Relaxed point defects in ZrSn2O6 (Cmmm)

Each is one defect in a periodic cell, named by the atoms that it adds and removes. Nearby atoms may have rearranged, and its site needn't be the most stable one. Unless it was free, the lattice is the bulk crystal's, which may come from another functional.

O in place of one Sn atom (O73Sn23Zr12, charge -2), loosely relaxed in r2SCAN:
108
Lattice="10.1908 3.3946 -3.2177 0 -6.7892 -9.6532 0 6.7892 -9.6532" pbc="T T T"
Zr 0.047 0.026 -19.298
O 8.082 3.374 -19.291
O 6.769 1.299 -17.708
O 10.113 2.072 -17.658
O 3.37 2.159 -17.71
Sn 6.78 3.385 -17.702
O 10.114 4.741 -17.675
Zr 0.11 0.004 -16.092
Sn 6.776 0.004 -16.055
O 8.842 0.024 -16.135
Sn 3.417 3.362 -16.134
O 5.487 3.412 -16.083
O 8.084 3.413 -16.082
O 8.819 6.801 -16.081
O 1.998 -0.048 -15.846
O 4.853 -0.005 -15.849
Zr 0.039 -3.365 -14.461
O 10.046 -2.048 -14.511
Sn 3.448 0.015 -14.51
Zr 10.106 0.012 -14.467
O 3.394 2.107 -14.478
O 10.169 2.099 -14.474
Sn 6.781 3.399 -14.48
O 3.416 4.735 -14.528
O 10.171 4.737 -14.476
O 6.767 5.483 -14.464
Zr 10.163 6.822 -14.491
O 10.085 8.868 -14.515
O 3.407 -2.094 -14.428
O 6.925 -1.336 -14.429
O 6.919 1.342 -14.428
Zr 0.02 0.021 -12.881
Sn 6.792 -0.002 -12.852
O 1.318 3.419 -12.873
Sn 3.39 3.41 -12.927
O 5.462 3.399 -12.881
O 8.088 3.441 -12.856
O 4.704 6.777 -12.856
O 8.057 -3.459 -12.837
O 1.337 -3.414 -12.831
Sn 3.405 -3.407 -12.835
O 5.459 -3.393 -12.85
O 2.113 -0.002 -12.845
O 4.747 -0.006 -12.842
O 8.851 0.027 -12.808
Sn 6.766 6.793 -12.847
O 8.831 6.8 -12.85
O 10.171 -2.052 -11.253
Sn 3.432 -0.019 -11.272
O 6.786 1.328 -11.253
O 3.404 2.062 -11.319
Sn 6.765 3.389 -11.274
O 3.39 4.692 -11.329
Sn 3.338 6.779 -11.283
O 10.167 8.865 -11.27
O 3.469 -4.732 -11.249
Sn 6.775 -3.401 -11.231
O 3.401 -2.086 -11.229
O 6.779 -1.317 -11.244
O 6.786 5.465 -11.245
O 6.688 8.069 -11.198
O 1.94 6.799 -9.933
O 1.312 -3.374 -9.708
Zr 0.002 0.021 -9.659
O 8.844 0.032 -9.672
O 2.113 0.078 -9.663
O 4.732 0.066 -9.651
O 1.35 3.415 -9.676
Sn 3.404 3.361 -9.749
O 5.46 3.363 -9.677
O 8.073 3.404 -9.661
Zr 10.186 3.405 -9.655
O 4.705 6.38 -9.654
O 8.887 6.779 -9.658
Sn 3.395 -3.412 -9.615
O 5.464 -3.353 -9.644
Sn 6.793 0 -9.649
Sn 6.851 6.749 -9.605
O 3.998 6.204 -8.411
O 3.561 4.76 -8.205
O 0.023 -1.296 -8.05
Sn 3.417 0.05 -8.051
Zr 10.163 0.005 -8.054
O 10.149 2.097 -8.051
Zr 0.02 3.427 -8.055
O 10.177 4.733 -8.058
Zr 0.063 -3.398 -8.044
O 3.378 -1.984 -8.043
O 6.778 -1.306 -8.035
O 0.01 1.34 -8.043
O 6.776 1.325 -8.041
O 3.396 2.168 -8.044
Sn 6.754 3.389 -8.049
O 6.837 5.444 -8.024
O 1.386 3.471 -6.456
O 1.327 -3.352 -6.393
Sn 6.775 0.005 -6.425
O 2.103 0.068 -6.444
O 4.727 0.067 -6.442
O 5.462 3.417 -6.419
O 8.051 3.362 -6.446
Zr 10.156 3.417 -6.432
Sn 3.43 3.456 -6.4
Sn 3.417 0.011 -4.84
O 6.755 1.321 -4.808
O 3.401 2.083 -4.821
Sn 6.785 3.402 -4.796
O 2.073 0.009 -3.279

O in place of one Sn atom (O73Sn23Zr12, charge -4), loosely relaxed in r2SCAN:
108
Lattice="10.1908 3.3946 -3.2177 0 -6.7892 -9.6532 0 6.7892 -9.6532" pbc="T T T"
O 8.038 3.383 -19.303
O 6.819 1.315 -17.688
O 10.082 2.045 -17.659
Sn 6.778 3.364 -17.692
O 10.065 4.722 -17.694
O 3.518 1.869 -17.236
O 8.792 -0.038 -16.167
Zr 0.06 -0.04 -16.097
Sn 6.736 -0.029 -16.099
O 8.097 3.431 -16.085
O 8.837 6.739 -16.077
Sn 3.463 3.43 -15.981
O 5.514 3.427 -16.047
O 4.817 -0.097 -15.93
O 1.929 -0.012 -15.785
O 10.05 2.079 -14.556
O 3.368 -2.1 -14.467
O 10.086 -2.08 -14.481
Sn 3.457 0.009 -14.544
Zr 10.015 -0.025 -14.506
O 6.925 1.308 -14.451
Sn 6.833 3.368 -14.461
O 6.806 5.447 -14.462
O 10.069 8.811 -14.544
O 6.941 -1.344 -14.443
O 3.475 2.098 -14.379
O 3.449 4.741 -14.417
O 8.066 -3.451 -12.872
O 1.289 -3.417 -12.867
Sn 3.366 -3.404 -12.911
O 5.449 -3.406 -12.888
Zr 0.043 0.022 -12.897
O 4.779 0.009 -12.871
Sn 6.835 -0.022 -12.856
O 1.344 3.362 -12.877
O 5.502 3.377 -12.861
O 4.751 6.807 -12.877
Sn 6.799 6.778 -12.866
O 8.851 6.751 -12.887
O 2.138 0.023 -12.842
O 8.897 -0.009 -12.767
Sn 3.421 3.384 -12.82
O 8.127 3.357 -12.841
O 3.399 -4.675 -11.315
Sn 6.765 -3.422 -11.269
O 10.11 -2.118 -11.279
O 3.465 -2.034 -11.335
O 6.776 -1.346 -11.255
Sn 3.483 0.026 -11.28
O 6.79 1.305 -11.252
Zr 0.018 3.361 -11.264
Sn 6.792 3.382 -11.254
O 3.446 4.689 -11.272
O 6.855 5.436 -11.288
Zr 10.182 6.737 -11.266
O 6.847 8.102 -11.288
O 10.152 8.798 -11.251
O 0.029 1.278 -11.224
O 3.431 2.079 -11.204
Sn 3.471 6.8 -11.186
O 1.939 6.68 -9.965
O 1.273 -3.087 -9.892
Sn 3.372 -3.309 -9.753
O 4.8 6.81 -9.759
Zr 0.047 -0.134 -9.663
O 2.149 -0.067 -9.674
O 4.781 -0.044 -9.654
Sn 6.861 -0.023 -9.663
O 8.918 -0.006 -9.723
O 8.107 3.348 -9.653
O 1.329 3.366 -9.668
O 5.493 3.356 -9.654
Zr 0.073 6.705 -9.65
O 8.825 6.742 -9.678
O 5.417 -3.425 -9.641
Sn 3.415 3.449 -9.605
Sn 6.743 6.776 -9.65
O 2.416 -4.56 -8.495
Zr 0.315 -3.514 -8.091
O 6.797 -1.335 -8.052
Zr 10.144 -0.017 -8.065
O 0.015 1.248 -8.073
O 6.834 5.436 -8.058
Zr 10.167 6.784 -8.06
O 3.428 -2.1 -8.035
O 0.085 -1.382 -8.013
Sn 3.459 -0.029 -8.049
O 6.822 1.293 -8.044
O 3.425 1.998 -8.043
O 10.178 2.063 -8.026
Sn 6.774 3.389 -8.039
O 3.381 4.636 -8.036
Sn 3.406 3.442 -6.471
O 8.094 3.369 -6.455
O 2.136 -0.05 -6.427
O 4.753 -0.052 -6.424
Zr 0.021 -0.043 -6.438
Sn 6.798 -0.034 -6.429
O 1.312 3.335 -6.436
O 5.486 3.361 -6.416
O 1.395 -3.362 -6.32
O 3.403 2.074 -4.872
Sn 3.44 0.018 -4.807
O 0.006 1.29 -4.842
O 6.786 1.294 -4.839
Sn 6.8 3.38 -4.822
Zr 0.038 0.005 -3.201
O 2.128 0.014 -3.231

O in place of one Sn atom (O73Sn23Zr12, charge -6), loosely relaxed in r2SCAN:
108
Lattice="10.1908 3.3946 -3.2177 0 -6.7892 -9.6532 0 6.7892 -9.6532" pbc="T T T"
O 8.098 3.369 -19.3
Zr 0.134 0.079 -19.166
O 1.409 0.41 -17.68
O 6.822 1.303 -17.696
O 9.869 1.995 -17.703
O 3.545 2.165 -17.702
Sn 6.863 3.367 -17.7
O 9.95 4.8 -17.712
Zr 0.115 0.076 -16.23
Sn 6.719 -0.009 -16.086
O 8.801 -0.007 -16.057
Sn 3.469 3.343 -16.13
O 5.546 3.443 -16.087
O 8.16 3.402 -16.08
O 8.868 6.788 -16.104
O 4.762 -0.024 -15.978
O 1.691 -0.12 -15.067
O 9.968 -2 -14.469
Sn 3.534 -0.011 -14.465
Zr 10.185 0.025 -14.505
O 6.818 1.338 -14.466
O 3.478 2.089 -14.455
Sn 6.865 3.394 -14.502
O 3.462 4.69 -14.523
O 6.829 5.466 -14.487
O 9.902 8.778 -14.49
O 3.506 -2.106 -14.432
O 6.851 -1.323 -14.443
Zr 0.223 -0.023 -13.085
O 1.351 -3.389 -12.904
Sn 3.44 -3.406 -12.873
O 5.508 -3.405 -12.868
O 8.097 -3.432 -12.888
Sn 6.855 0.016 -12.87
O 8.876 0.207 -12.893
O 1.392 3.396 -12.862
Sn 3.462 3.38 -12.873
O 5.527 3.387 -12.897
O 8.135 3.391 -12.862
O 8.876 6.644 -12.872
O 4.809 6.775 -12.933
Sn 6.85 6.788 -12.872
O 4.813 0.013 -12.823
O 2.237 0.035 -12.684
O 3.46 -4.707 -11.299
Sn 6.866 -3.38 -11.269
O 9.499 -1.884 -11.27
O 0.073 -1.293 -11.336
O 6.765 -1.283 -11.257
O 0.028 1.295 -11.333
O 6.794 1.34 -11.252
Zr 0.008 3.387 -11.256
Sn 6.8 3.4 -11.264
O 3.534 4.677 -11.309
O 6.821 5.442 -11.294
Sn 3.549 6.777 -11.274
O 6.841 8.102 -11.289
O 9.887 8.765 -11.271
O 3.45 -2.093 -11.226
Sn 3.536 -0.004 -11.198
O 3.503 2.088 -11.215
O 1.736 6.652 -10.604
O 4.777 6.77 -9.761
O 1.357 -3.467 -9.677
O 5.532 -3.355 -9.672
Zr 0.053 0 -9.712
O 2.154 0.014 -9.651
O 1.359 3.39 -9.677
O 8.123 3.381 -9.66
O 8.815 6.652 -9.691
Sn 6.732 6.783 -9.657
Sn 3.468 -3.451 -9.629
O 4.806 0.002 -9.611
Sn 6.857 0.011 -9.648
O 8.878 0.202 -9.624
O 5.525 3.383 -9.638
Sn 3.447 3.454 -9.621
Zr 0.041 -3.444 -8.057
O 6.835 -1.313 -8.054
O 3.403 -2.015 -8.048
O 0.06 -1.309 -8.049
Sn 3.441 0.004 -8.042
O 0.063 1.292 -8.048
O 6.797 1.327 -8.035
O 3.445 2.026 -8.035
Zr 0.033 3.407 -8.028
Sn 6.829 3.411 -8.023
O 3.371 4.634 -8.033
O 10.189 4.682 -7.984
O 6.837 5.46 -8.043
Zr 10.085 6.779 -8.049
O 4.796 -0.023 -6.462
O 8.144 3.381 -6.454
O 1.366 -3.46 -6.428
Zr 0.035 -0.001 -6.392
O 2.143 0.007 -6.438
Sn 6.843 -0.01 -6.444
O 1.325 3.39 -6.384
Sn 3.432 3.449 -6.448
O 5.522 3.384 -6.418
Sn 3.508 -0.008 -4.884
O 3.476 2.077 -4.868
Zr 0.026 -3.372 -4.827
O 0.075 -1.299 -4.766
O 6.807 1.298 -4.841
Sn 6.86 3.389 -4.829
O 2.219 0.013 -3.383
Zr 0.191 -0.017 -3.026

O in place of one Sn atom (O73Sn23Zr12, charge -1, atomic moments summing to 0.9 μB), loosely relaxed in r2SCAN:
108
Lattice="10.1908 3.3946 -3.2177 0 -6.7892 -9.6532 0 6.7892 -9.6532" pbc="T T T"
Zr 0.048 0.023 -19.301
O 8.085 3.378 -19.291
O 6.775 1.301 -17.705
O 3.394 2.142 -17.707
O 10.127 2.073 -17.663
Sn 6.78 3.397 -17.703
O 10.124 4.741 -17.676
Zr 0.107 0.011 -16.092
Sn 6.819 0 -16.074
O 8.862 0.022 -16.124
Sn 3.413 3.356 -16.14
O 5.483 3.417 -16.088
O 8.08 3.404 -16.08
O 8.825 6.806 -16.081
O 2.014 -0.052 -15.887
O 4.837 -0.067 -15.943
Zr 0.06 -3.363 -14.459
O 10.081 -2.05 -14.508
O 6.874 -1.326 -14.452
Sn 3.415 0.001 -14.514
Zr 10.148 0.013 -14.46
O 6.836 1.329 -14.46
O 3.419 2.085 -14.489
O 10.175 2.099 -14.474
Sn 6.772 3.406 -14.484
O 3.411 4.718 -14.53
O 10.173 4.738 -14.475
O 6.765 5.488 -14.462
Zr 10.161 6.821 -14.493
O 10.096 8.87 -14.512
O 3.419 -2.101 -14.432
Zr 0.009 0.021 -12.882
O 4.736 -0.016 -12.88
Sn 6.789 0.002 -12.858
O 1.327 3.416 -12.872
Sn 3.394 3.401 -12.931
O 5.46 3.405 -12.882
O 8.079 3.43 -12.863
O 1.356 -3.409 -12.835
Sn 3.417 -3.407 -12.821
O 5.464 -3.395 -12.848
O 8.062 -3.439 -12.845
O 2.109 -0.009 -12.849
O 8.844 0.033 -12.836
O 4.698 6.77 -12.845
Sn 6.762 6.796 -12.845
O 8.832 6.799 -12.845
O 10.165 -2.053 -11.26
O 6.775 -1.309 -11.251
Sn 3.431 -0.024 -11.278
O 6.773 1.33 -11.261
O 3.412 2.058 -11.327
Sn 6.761 3.392 -11.273
O 3.414 4.697 -11.32
Sn 3.317 6.777 -11.294
O 10.169 8.868 -11.269
O 3.465 -4.742 -11.239
Sn 6.783 -3.392 -11.232
O 3.407 -2.089 -11.223
O 6.754 5.477 -11.226
O 6.688 8.074 -11.193
O 1.971 6.771 -9.887
Sn 3.409 3.354 -9.758
O 1.321 -3.374 -9.689
Zr 0 0.02 -9.656
Sn 6.791 0.005 -9.651
O 8.84 0.034 -9.67
O 2.115 0.082 -9.664
O 4.73 0.071 -9.656
O 1.366 3.432 -9.673
O 5.453 3.381 -9.668
O 8.069 3.407 -9.664
Zr 10.186 3.41 -9.66
O 8.904 6.783 -9.653
Sn 3.404 -3.418 -9.607
O 5.47 -3.353 -9.647
Sn 6.883 6.764 -9.607
O 4.665 6.418 -9.537
O 3.901 6.24 -8.35
O 3.563 4.818 -8.173
Sn 3.418 0.043 -8.054
Zr 10.169 0.008 -8.056
O 10.152 2.1 -8.056
Zr 0.028 3.427 -8.059
Sn 6.758 3.386 -8.051
O 10.178 4.735 -8.057
Zr 0.043 -3.394 -8.041
O 3.383 -1.992 -8.043
O 0.018 -1.295 -8.05
O 6.779 -1.3 -8.036
O 0.008 1.344 -8.047
O 6.774 1.328 -8.041
O 3.405 2.19 -8.047
O 6.831 5.45 -8.033
O 1.397 3.463 -6.457
O 1.326 -3.363 -6.403
Sn 6.778 0.007 -6.425
O 2.106 0.077 -6.447
O 4.725 0.073 -6.443
Sn 3.427 3.397 -6.362
O 5.454 3.424 -6.426
O 8.046 3.375 -6.443
Zr 10.149 3.415 -6.435
Sn 3.418 -0.011 -4.841
O 6.752 1.323 -4.806
O 3.407 2.063 -4.793
Sn 6.78 3.4 -4.797
O 2.068 -0.006 -3.282

O in place of one Sn atom (O73Sn23Zr12, charge -3, atomic moments summing to 0.9 μB), loosely relaxed in r2SCAN:
108
Lattice="10.1908 3.3946 -3.2177 0 -6.7892 -9.6532 0 6.7892 -9.6532" pbc="T T T"
O 8.052 3.408 -19.306
O 2.839 1.898 -18.112
O 6.855 1.317 -17.688
O 10.093 2.049 -17.674
Sn 6.786 3.369 -17.697
O 10.076 4.718 -17.671
Zr 10.169 6.761 -17.694
O 3.91 1.85 -17.237
Zr 0.079 -0.015 -16.099
Sn 6.75 -0.014 -16.094
O 8.812 -0.025 -16.106
O 8.088 3.404 -16.072
O 5.493 3.461 -16.051
O 8.836 6.757 -16.096
O 4.797 -0.009 -15.966
Sn 3.435 3.442 -15.958
O 1.956 0.052 -15.815
O 3.398 -2.089 -14.49
O 10.085 -2.077 -14.508
O 6.847 -1.335 -14.46
Sn 3.453 0.008 -14.531
Zr 10.117 -0.027 -14.505
O 6.869 1.322 -14.453
O 10.142 2.064 -14.497
Sn 6.805 3.379 -14.459
O 6.807 5.453 -14.465
Zr 10.185 6.772 -14.476
O 10.073 8.821 -14.53
O 3.445 2.109 -14.387
O 3.418 4.743 -14.405
O 1.308 -3.395 -12.883
Sn 3.383 -3.394 -12.931
O 5.451 -3.403 -12.885
O 8.067 -3.409 -12.887
Zr 0.027 -0.011 -12.89
O 2.124 0.013 -12.85
O 4.751 0.01 -12.864
Sn 6.804 -0.013 -12.869
O 1.339 3.378 -12.871
O 5.481 3.382 -12.857
O 8.85 6.746 -12.877
O 4.745 6.799 -12.889
Sn 6.794 6.783 -12.863
O 8.866 0.004 -12.823
Sn 3.41 3.389 -12.806
O 8.108 3.368 -12.847
O 3.393 -4.682 -11.352
Sn 6.786 -3.413 -11.276
O 10.156 -2.083 -11.282
O 3.423 -2.046 -11.328
O 6.779 -1.332 -11.262
Sn 3.451 0.018 -11.273
O 0.007 1.29 -11.25
O 6.782 1.305 -11.253
Sn 6.78 3.384 -11.252
O 3.432 4.688 -11.253
O 6.838 5.437 -11.287
O 6.867 8.111 -11.295
O 10.15 8.828 -11.256
O 3.414 2.073 -11.202
Sn 3.479 6.793 -11.199
O 1.94 6.738 -9.964
Sn 3.403 -3.362 -9.778
O 4.801 6.854 -9.768
O 5.436 -3.42 -9.654
O 1.331 -3.315 -9.744
O 2.128 -0.084 -9.663
Zr 0.019 -0.043 -9.658
Sn 6.819 -0.019 -9.656
O 8.88 0.007 -9.687
O 1.319 3.364 -9.675
O 5.482 3.351 -9.655
Zr 0.068 6.742 -9.656
O 8.823 6.744 -9.677
Sn 6.743 6.782 -9.66
O 4.75 -0.073 -9.65
Sn 3.405 3.428 -9.594
O 8.095 3.355 -9.649
Zr 0.102 -3.446 -8.062
O 6.833 5.45 -8.051
Zr 10.143 6.783 -8.061
O 3.401 -2.182 -8.041
O 0.042 -1.348 -8.036
O 6.789 -1.336 -8.048
Sn 3.431 -0.058 -8.045
O 0.021 1.283 -8.05
O 6.789 1.296 -8.045
O 3.401 1.973 -8.043
O 10.188 2.055 -8.045
Zr 0.002 3.382 -8.043
Sn 6.758 3.392 -8.038
O 3.376 4.63 -8.04
Sn 3.396 3.426 -6.487
O 8.085 3.37 -6.459
O 1.387 -3.429 -6.397
O 2.121 -0.082 -6.43
O 4.737 -0.078 -6.431
Zr 0.003 -0.025 -6.432
Sn 6.79 -0.026 -6.432
O 1.306 3.359 -6.418
O 5.475 3.356 -6.419
O 3.393 2.077 -4.882
Sn 3.429 0.023 -4.812
O 0 1.295 -4.836
O 6.784 1.296 -4.839
Sn 6.791 3.383 -4.828
Zr 0.028 -0.011 -3.206
O 2.121 0.004 -3.23

O in place of one Sn atom (O73Sn23Zr12, charge -5, atomic moments summing to 0.9 μB), loosely relaxed in r2SCAN:
108
Lattice="10.1908 3.3946 -3.2177 0 -6.7892 -9.6532 0 6.7892 -9.6532" pbc="T T T"
Zr 0.128 0.081 -19.253
O 8.096 3.29 -19.242
Zr 10.137 0.035 -17.704
O 1.101 1.316 -17.69
O 6.865 1.287 -17.677
O 10.07 2.079 -17.676
O 3.49 2.164 -17.697
Sn 6.791 3.34 -17.695
O 10.12 4.772 -17.696
Sn 6.771 -0.036 -16.083
O 8.846 -0.012 -16.07
Zr 0.118 0.085 -16.146
Sn 3.438 3.354 -16.116
O 5.515 3.416 -16.069
O 8.12 3.414 -16.077
O 8.852 6.788 -16.087
O 4.834 -0.033 -15.971
O 1.957 -0.15 -15.682
O 10.134 -2.025 -14.481
Sn 3.516 -0.028 -14.532
O 6.879 1.32 -14.456
O 3.435 2.08 -14.466
Sn 6.827 3.376 -14.482
O 3.452 4.697 -14.492
O 6.831 5.449 -14.47
O 10.092 8.866 -14.507
O 3.498 -2.127 -14.434
O 6.894 -1.355 -14.437
O 8.098 -3.532 -12.938
O 1.352 -3.387 -12.899
Sn 3.438 -3.42 -12.865
Zr 0.073 0.031 -12.919
O 4.786 0.008 -12.855
Sn 6.842 -0.007 -12.872
O 8.894 0.085 -12.87
O 1.363 3.397 -12.866
Sn 3.436 3.366 -12.876
O 5.507 3.361 -12.884
O 8.128 3.373 -12.864
O 4.776 6.776 -12.895
Sn 6.826 6.786 -12.867
O 8.879 6.764 -12.865
O 5.504 -3.426 -12.849
O 2.158 0.005 -12.832
O 3.408 -4.715 -11.28
Zr 0.017 -3.356 -11.275
Sn 6.901 -3.402 -11.266
O 9.306 -2.065 -11.275
O 0.019 -1.29 -11.3
O 6.76 -1.317 -11.264
Sn 3.474 -0.014 -11.267
O 0.005 1.323 -11.261
O 6.811 1.314 -11.261
Zr 0.012 3.429 -11.253
Sn 6.801 3.384 -11.268
O 3.498 4.66 -11.307
O 6.877 5.431 -11.298
O 6.876 8.1 -11.289
O 10.189 8.864 -11.262
O 3.438 -2.088 -11.25
O 3.445 2.064 -11.238
Sn 3.516 6.762 -11.207
O 1.974 6.627 -10.032
O 4.838 6.766 -9.77
O 5.521 -3.379 -9.686
O 1.36 -3.325 -9.701
Zr 0.047 -0.032 -9.652
O 2.141 -0.011 -9.672
O 4.776 -0.002 -9.657
Sn 6.827 -0.01 -9.656
O 1.352 3.368 -9.681
O 5.513 3.353 -9.661
O 8.117 3.353 -9.661
Sn 6.776 6.78 -9.655
O 8.855 6.759 -9.696
Sn 3.456 -3.439 -9.633
O 8.875 0.076 -9.646
Sn 3.436 3.437 -9.627
Zr 0.077 -3.576 -8.053
O 6.818 -1.339 -8.054
O 10.184 4.715 -8.053
O 6.894 5.437 -8.053
O 3.44 -2.021 -8.046
O 0.05 -1.351 -8.046
Sn 3.452 -0.007 -8.046
O 0.045 1.302 -8.048
O 6.802 1.304 -8.041
O 3.424 2.009 -8.04
Zr 0.054 3.425 -8.037
Sn 6.797 3.393 -8.043
O 3.397 4.614 -8.041
Sn 3.423 3.437 -6.454
O 8.111 3.371 -6.452
O 1.354 -3.318 -6.385
Zr 0.035 -0.03 -6.444
O 2.133 -0.015 -6.42
O 4.767 -0.03 -6.43
Sn 6.808 -0.037 -6.44
O 1.334 3.37 -6.397
O 5.505 3.358 -6.428
Zr 0.012 -3.356 -4.825
O 0.015 -1.293 -4.796
Sn 3.457 -0.013 -4.823
O 6.788 1.278 -4.85
O 3.444 2.06 -4.85
Sn 6.8 3.362 -4.825
O 2.149 -0.007 -3.253
Zr 0.058 0.036 -3.181

O in place of one Sn atom (O73Sn23Zr12, charge +1, atomic moments summing to 0.8 μB), loosely relaxed in r2SCAN:
108
Lattice="10.1908 3.3946 -3.2177 0 -6.7892 -9.6532 0 6.7892 -9.6532" pbc="T T T"
O 8.076 3.417 -19.339
Zr 10.171 3.388 -19.306
O 3.447 2.048 -17.696
O 10.165 2.09 -17.688
Sn 6.765 3.407 -17.704
Sn 3.373 -0.017 -17.596
O 6.899 1.396 -17.569
O 8.817 -0.067 -16.066
Sn 3.413 3.391 -16.083
O 5.463 3.424 -16.076
O 8.086 3.43 -16.082
O 8.858 6.794 -16.098
O 2.095 -0.006 -16.021
O 4.727 0.034 -16.046
Sn 6.781 0.109 -16.039
O 3.449 -2.079 -14.469
O 6.759 -1.291 -14.5
O 0.004 1.322 -14.486
O 3.421 2.077 -14.465
Sn 6.781 3.433 -14.48
O 3.42 4.72 -14.473
O 10.184 4.715 -14.473
O 6.793 5.494 -14.508
Sn 3.436 -0.004 -14.433
O 6.785 1.368 -14.428
O 1.348 -3.407 -12.89
Sn 3.391 -3.409 -12.877
O 5.473 -3.41 -12.878
O 8.105 -3.354 -12.895
Zr 0.008 0.013 -12.872
Sn 6.817 0.006 -12.878
O 8.866 -0.016 -12.883
O 1.347 3.407 -12.869
Sn 3.398 3.394 -12.868
O 5.468 3.442 -12.86
O 8.09 3.384 -12.87
O 4.758 6.823 -12.882
Sn 6.815 6.824 -12.945
O 8.832 6.811 -12.865
O 2.121 -0.001 -12.847
O 4.758 0.007 -12.847
O 6.536 5.375 -11.472
O 6.709 8.162 -11.356
O 0.054 -5.481 -11.27
Zr 0.038 -3.398 -11.297
Sn 6.776 -3.321 -11.277
O 3.424 -2.098 -11.265
O 0.001 -1.324 -11.28
O 6.793 -1.299 -11.279
Sn 3.443 -0.009 -11.252
O 6.811 1.295 -11.255
O 3.424 2.078 -11.265
O 10.177 2.078 -11.255
Sn 6.788 3.317 -11.264
Zr 0.017 3.396 -11.251
O 3.433 4.728 -11.257
O 0.001 5.482 -11.275
Sn 3.416 6.77 -11.327
O 3.48 -4.757 -11.249
Zr 10.167 6.789 -11.218
O 1.365 -3.406 -9.664
Sn 3.417 -3.407 -9.651
O 5.472 -3.392 -9.669
Zr 0.015 -0.016 -9.664
O 2.127 -0.018 -9.658
O 4.756 -0.011 -9.656
Sn 6.81 -0.026 -9.658
O 8.861 -0.022 -9.667
O 1.353 3.403 -9.679
O 5.45 3.367 -9.672
O 8.061 3.466 -9.652
O 8.915 6.748 -9.698
O 2.236 6.791 -9.657
Sn 3.386 3.386 -9.646
O 4.875 6.591 -9.471
O 6.253 6.424 -9.215
O 0.051 -5.477 -8.055
Zr 0.018 -3.393 -8.059
O 6.798 -1.326 -8.058
Sn 3.44 -0.01 -8.056
O 0.03 1.307 -8.075
O 6.807 1.297 -8.068
O 10.171 2.087 -8.063
Sn 6.732 3.323 -8.081
O 0.036 5.489 -8.065
O 6.469 5.571 -8.096
Zr 10.078 6.801 -8.103
O 3.42 -2.089 -8.047
O 3.427 2.067 -8.043
O 3.393 4.711 -8.03
O 2.12 -0.005 -6.452
O 4.753 -0.004 -6.453
Sn 6.809 -0.002 -6.462
O 5.462 3.426 -6.468
Zr 10.189 3.405 -6.455
O 8.054 3.499 -6.505
O 1.359 -3.395 -6.441
Zr 0.018 0.034 -6.446
O 1.358 3.4 -6.415
Sn 3.389 3.386 -6.428
Sn 3.437 -0.002 -4.859
O 6.803 1.355 -4.883
Sn 6.771 3.428 -4.852
Zr 0.011 -3.388 -4.833
O 0.023 1.316 -4.829
O 3.449 2.064 -4.83
O 2.119 -0.009 -3.254
Zr 0.021 0.003 -0.012

Zr in place of one O atom (O71Sn24Zr13, charge +2), loosely relaxed in r2SCAN:
108
Lattice="10.1908 3.3946 -3.2177 0 -6.7892 -9.6532 0 6.7892 -9.6532" pbc="T T T"
O 7.999 3.205 -19.303
Zr 10.149 3.337 -19.302
Sn 3.276 0.119 -17.721
O 3.364 2.147 -17.688
O 10.168 2.068 -17.669
Sn 6.746 3.492 -17.632
O 6.961 1.485 -17.414
O 8.837 -0.106 -16.128
O 2.074 -0.045 -16.105
O 4.699 0.042 -16.142
Sn 6.767 -0.037 -16.083
Sn 3.393 3.439 -16.061
O 5.434 3.437 -16.056
O 8.094 3.552 -16.051
O 8.843 6.739 -16.109
O 3.422 -2.057 -14.525
O 6.705 -1.343 -14.514
Sn 3.426 0.018 -14.497
Zr 10.148 0.009 -14.484
O 0.001 1.308 -14.514
O 6.82 1.296 -14.483
O 3.358 2.09 -14.484
O 10.17 2.085 -14.486
Zr 0.039 3.384 -14.478
Sn 6.769 3.367 -14.487
O 6.726 5.446 -14.461
Zr 10.12 6.798 -14.488
O 10.115 8.871 -14.455
O 3.424 4.735 -14.435
Sn 3.378 -3.351 -12.895
O 5.406 -3.364 -12.898
Zr 10.055 -3.353 -12.869
O 1.341 -3.349 -12.853
O 8.008 -3.208 -12.913
O 8.829 -0.051 -12.873
Zr 0.003 0.02 -12.868
O 2.12 -0.032 -12.891
O 4.737 0.002 -12.891
Sn 6.78 -0.04 -12.907
O 5.477 3.282 -12.875
Sn 3.431 3.403 -12.864
O 8.126 3.392 -12.919
O 8.81 6.666 -12.855
Sn 6.755 6.752 -12.882
O 1.365 3.459 -12.819
O 4.711 6.835 -12.822
O 6.984 8.274 -11.542
O 0.02 -5.46 -11.285
O 3.373 -4.635 -11.265
Sn 6.703 -3.302 -11.307
O 3.445 -2.062 -11.258
Sn 3.437 -0.034 -11.285
Zr 10.172 -0.006 -11.26
O 0.079 1.33 -11.259
O 6.827 1.257 -11.286
O 3.378 2.025 -11.318
O 10.17 2.075 -11.281
Sn 6.881 3.254 -11.335
O 6.585 5.32 -11.293
Zr 10.16 6.78 -11.263
O 10.132 8.863 -11.299
O 10.116 -2.082 -11.205
O 6.75 -1.299 -11.241
Sn 3.304 6.917 -11.211
O 3.618 4.678 -11.098
O 1.317 -3.373 -9.656
Sn 3.371 -3.348 -9.651
Zr 0.05 0.016 -9.662
Sn 6.8 0.007 -9.653
O 4.744 0.053 -9.66
Sn 3.27 3.144 -9.661
O 5.48 3.28 -9.659
O 1.299 3.406 -9.66
O 8.086 3.356 -9.656
Zr 5.31 5.382 -9.66
O 5.454 -3.503 -9.641
O 2.147 0.021 -9.648
O 8.85 0.002 -9.627
O 1.943 6.884 -9.64
O 8.89 6.88 -9.631
Sn 6.972 7.533 -9.648
O 3.618 4.69 -8.22
O 6.748 -1.297 -8.062
O 3.447 -2.065 -8.043
Sn 3.457 -0.034 -8.031
O 0.012 1.311 -8.019
O 6.806 1.259 -8.024
O 3.367 2.028 -7.999
O 10.16 2.069 -8.027
Sn 6.872 3.254 -7.99
O 6.576 5.32 -8.016
O 5.458 3.28 -6.452
O 1.379 3.454 -6.485
O 1.344 -3.347 -6.446
O 2.136 -0.05 -6.419
Zr 0.047 -0.036 -6.435
O 4.744 0.006 -6.419
Sn 6.79 -0.036 -6.407
Sn 3.424 3.401 -6.445
O 8.094 3.389 -6.391
Sn 3.444 0.019 -4.804
O 0.028 1.306 -4.843
O 6.816 1.3 -4.831
O 3.357 2.087 -4.825
Zr 0.051 3.38 -4.817
Sn 6.716 3.369 -4.832
Zr 0.004 -0.001 -3.207
O 2.11 -0.033 -3.188
